Relaxed crystal structures

NaF (Fm-3m), relaxed in LDA:
{"group": "Fm-3m", "cell": {"a": 4.502}, "sites": [["Na", "4a", 0, 0, 0], ["F", "4b", 0.5, 0.5, 0.5]]}

NaF (P63/mmc), relaxed in r2SCAN:
{"group": "P6_3/mmc", "cell": {"a": 3.178, "c": 5.567}, "sites": [["Na", "2a", 0, 0, 0], ["F", "2c", "1/3", "2/3", 0.25]]}

Na6MgF8 (Fm-3m), relaxed in r2SCAN:
{"group": "Fm-3m", "cell": {"a": 9.148}, "sites": [["Mg", "4a", 0, 0, 0], ["Na", "24d", 0, 0.25, 0.25], ["F", "8c", 0.25, 0.25, 0.25], ["F", "24e", 0.2176, 0, 0]]}
